Relaxed structures: Fm-3m Cu(100) on Pca21 CoAsS(010)

9 cells of Cu(100) on 2 of CoAsS(010), with [01-1] along [101]; the film is strained by +3.5% and +3.5% in the plane and −5.2% along its normal. The learned potential PET-MAD placed the film on the substrate, for up to three pairs of terminations. DFT then relaxed up to 6 Å on each side of the interface, with the rest of the substrate held and the rest of the film rigid, and the same atoms of each slab alone.

The interface (As32Co32Cu63S32), relaxed in r2SCAN+rVV10:
159
Lattice="5.5386 5.544 0 -5.5386 5.544 0 0 0 46.08" pbc="T T F"
S 0.743 3.475 6.826
S -2.026 4.838 6.825
S 3.513 4.838 6.825
S 0.743 9.019 6.826
Co -2.802 2.874 7.504
Co 2.736 2.874 7.504
Co -0.032 5.437 7.505
Co -0.031 10.981 7.505
As -0.669 2.096 8.014
As -3.436 6.215 8.015
As 2.103 6.215 8.015
As -0.669 7.64 8.014
As -3.439 3.445 9.577
As 2.1 3.445 9.577
As -0.67 4.868 9.577
As -0.67 10.412 9.577
Co -0.006 2.726 10.276
Co -2.774 5.588 10.276
Co 2.765 5.588 10.276
Co -0.006 8.27 10.276
S -2.092 2.109 10.869
S -4.862 6.206 10.867
S 0.677 6.206 10.867
S -2.092 7.653 10.869
S 0.666 3.426 12.318
S -2.103 4.89 12.318
S 3.435 4.89 12.318
S 0.666 8.97 12.318
Co -2.766 2.801 12.929
Co 2.772 2.801 12.929
Co 0.003 5.515 12.929
Co 0.003 11.059 12.929
As -0.65 2.108 13.647
As -3.42 6.208 13.647
As 2.119 6.208 13.647
As -0.65 7.652 13.647
As -3.42 3.436 15.092
As 2.119 3.436 15.092
As -0.65 4.88 15.092
As -0.65 10.424 15.092
Co 0.003 2.743 15.81
Co -2.766 5.573 15.81
Co 2.772 5.573 15.81
Co 0.003 8.287 15.81
S -2.103 2.118 16.421
S -4.873 6.198 16.421
S 0.666 6.198 16.421
S -2.103 7.662 16.421
S 0.666 3.426 17.868
S -2.103 4.89 17.868
S 3.435 4.89 17.868
S 0.666 8.97 17.868
Co -2.766 2.801 18.48
Co 2.772 2.801 18.48
Co 0.003 5.515 18.48
Co 0.003 11.059 18.48
As -0.65 2.108 19.197
As -3.42 6.208 19.197
As 2.119 6.208 19.197
As -0.65 7.652 19.197
As -3.42 3.436 20.643
As 2.119 3.436 20.643
As -0.65 4.88 20.643
As -0.65 10.424 20.643
Co 0.003 2.743 21.36
Co -2.766 5.573 21.36
Co 2.772 5.573 21.36
Co 0.003 8.287 21.36
S -2.103 2.118 21.972
S -4.873 6.198 21.972
S 0.666 6.198 21.972
S -2.103 7.662 21.972
S 0.677 3.429 23.426
S -2.095 4.893 23.424
S 3.449 4.886 23.413
S 0.678 8.976 23.41
Co -2.763 2.815 24.022
Co 2.769 2.811 24.043
Co 0 5.505 24.03
Co 0.006 11.056 24.03
As -0.644 2.106 24.73
As -3.417 6.22 24.737
As 2.122 6.217 24.695
As -0.653 7.644 24.696
As -3.421 3.486 26.218
As -0.659 10.391 26.227
As 2.111 3.487 26.309
As -0.664 4.831 26.295
Co 2.788 5.617 26.828
Co 0.033 8.26 26.804
Co 0.01 2.714 26.906
Co -2.752 5.605 26.894
S 0.796 6.299 27.34
S -2.019 2.053 27.404
S -4.796 6.24 27.429
S -1.955 7.61 27.403
Cu -0.74 4.93 29.133
Cu 1.141 3.193 29.219
Cu -4.373 4.913 29.219
Cu -0.679 1.308 29.263
Cu -2.571 3.156 29.288
Cu 2.976 5 29.296
Cu -0.745 8.71 29.252
Cu -2.552 6.777 29.356
Cu 1.104 6.862 29.407
Cu -0.68 3.15 30.943
Cu -2.542 4.966 30.947
Cu 4.835 4.998 30.936
Cu 1.127 1.299 30.97
Cu 2.96 3.137 30.96
Cu 1.105 4.969 30.963
Cu -0.73 6.808 31.001
Cu 3.007 6.836 30.984
Cu 1.108 8.707 30.956
Cu -0.708 1.292 32.631
Cu -2.557 3.146 32.629
Cu 1.139 3.145 32.65
Cu -4.402 4.984 32.637
Cu 2.977 4.977 32.627
Cu -2.572 6.827 32.63
Cu 1.139 6.839 32.618
Cu -0.723 8.695 32.63
Cu -0.717 4.97 32.653
Cu 1.133 1.29 34.306
Cu -0.714 3.138 34.306
Cu 2.979 3.138 34.306
Cu -2.56 4.986 34.306
Cu 1.133 4.986 34.306
Cu 4.825 4.986 34.306
Cu -0.714 6.834 34.306
Cu 2.979 6.834 34.306
Cu 1.133 8.682 34.306
Cu -0.715 1.29 35.965
Cu -2.561 3.138 35.965
Cu 1.132 3.138 35.965
Cu -4.407 4.986 35.965
Cu -0.715 4.986 35.965
Cu 2.978 4.986 35.965
Cu -2.561 6.834 35.965
Cu 1.132 6.834 35.965
Cu -0.715 8.682 35.965
Cu 1.13 1.29 37.659
Cu -0.716 3.138 37.659
Cu 2.976 3.138 37.659
Cu -2.562 4.986 37.659
Cu 1.13 4.986 37.659
Cu 4.822 4.986 37.659
Cu -0.716 6.834 37.659
Cu 2.976 6.834 37.659
Cu 1.13 8.681 37.659
Cu -0.717 1.289 39.287
Cu -2.563 3.137 39.287
Cu 1.129 3.137 39.287
Cu -4.409 4.985 39.287
Cu -0.717 4.985 39.287
Cu 2.976 4.985 39.287
Cu -2.563 6.833 39.287
Cu 1.129 6.833 39.287
Cu -0.717 8.681 39.287

The strained slab of Fm-3m Cu(100) alone (Cu63), relaxed in r2SCAN+rVV10:
63
Lattice="5.5386 5.544 0 -5.5386 5.544 0 0 0 23.04" pbc="T T F"
Cu -0.706 1.298 6.507
Cu -2.552 3.146 6.508
Cu 1.14 3.146 6.507
Cu -4.398 4.994 6.508
Cu -0.706 4.995 6.508
Cu 2.986 4.994 6.507
Cu -2.552 6.842 6.508
Cu 1.14 6.841 6.508
Cu -0.707 8.69 6.508
Cu 1.14 1.298 8.142
Cu -0.706 3.146 8.142
Cu 2.986 3.146 8.142
Cu -2.552 4.994 8.143
Cu 1.14 4.994 8.142
Cu 4.833 4.994 8.142
Cu -0.706 6.842 8.143
Cu 2.987 6.842 8.142
Cu 1.14 8.69 8.142
Cu -0.705 1.298 9.836
Cu -2.552 3.146 9.836
Cu 1.141 3.146 9.836
Cu -4.398 4.994 9.836
Cu -0.706 4.994 9.836
Cu 2.987 4.994 9.836
Cu -2.552 6.842 9.836
Cu 1.141 6.842 9.836
Cu -0.706 8.69 9.836
Cu 1.141 1.298 11.521
Cu -0.705 3.146 11.521
Cu 2.987 3.146 11.521
Cu -2.551 4.994 11.521
Cu 1.141 4.994 11.521
Cu 4.833 4.994 11.521
Cu -0.705 6.842 11.521
Cu 2.987 6.842 11.521
Cu 1.141 8.69 11.521
Cu -0.706 1.298 13.18
Cu -2.552 3.147 13.18
Cu 1.14 3.147 13.18
Cu -4.399 4.995 13.18
Cu -0.706 4.995 13.18
Cu 2.986 4.995 13.18
Cu -2.552 6.843 13.18
Cu 1.14 6.843 13.18
Cu -0.706 8.691 13.18
Cu 1.138 1.298 14.874
Cu -0.708 3.146 14.874
Cu 2.985 3.146 14.874
Cu -2.554 4.994 14.874
Cu 1.138 4.994 14.874
Cu 4.831 4.994 14.874
Cu -0.708 6.842 14.874
Cu 2.985 6.842 14.874
Cu 1.138 8.69 14.874
Cu -0.708 1.297 16.502
Cu -2.554 3.145 16.502
Cu 1.138 3.145 16.502
Cu -4.401 4.993 16.502
Cu -0.708 4.993 16.502
Cu 2.984 4.993 16.502
Cu -2.554 6.841 16.502
Cu 1.138 6.841 16.502
Cu -0.708 8.689 16.502
